Relaxed surfaces of Nb3Sn (P4/mmm)

Miller indices refer to the conventional cell with roughly a = 9.3 Å, c = 3.5 Å. A slab's termination, or an adsorbate's site, needn't be the most stable one. Unless it was free, the lattice is the bulk crystal's, which may come from another functional.

A (100) slab (24 Nb and 8 Sn atoms), relaxed in r2SCAN with the first 16 atoms held:
32
Lattice="3.5874 0 0 0 9.1553 0 0 0 30.8599" pbc="T T F"
Nb 0 0 11.968
Nb 1.794 2.231 11.968
Nb 0 4.578 11.968
Nb 1.794 6.925 11.968
Sn 1.794 0 14.171
Nb 0 2.322 14.223
Nb 0 6.833 14.223
Nb 1.794 4.578 14.315
Nb 0 0 16.545
Sn 1.794 2.374 16.545
Nb 0 4.578 16.545
Sn 1.794 6.781 16.545
Nb 1.794 4.578 18.776
Sn 1.794 0 18.919
Nb 0 2.322 18.867
Nb 0 6.833 18.867
Sn 1.794 2.317 7.204
Sn 1.794 6.838 7.204
Nb 0 4.578 7.506
Nb 0 0 7.636
Nb 1.794 4.578 9.587
Nb 0 2.297 9.67
Nb 0 6.858 9.67
Sn 1.794 0 9.818
Nb 1.794 2.233 21.129
Nb 0 4.578 21.057
Nb 1.794 6.922 21.129
Nb 0 0 21.196
Nb 0 2.435 23.257
Nb 1.794 4.578 23.334
Nb 0 6.72 23.257
Sn 1.794 0 23.535
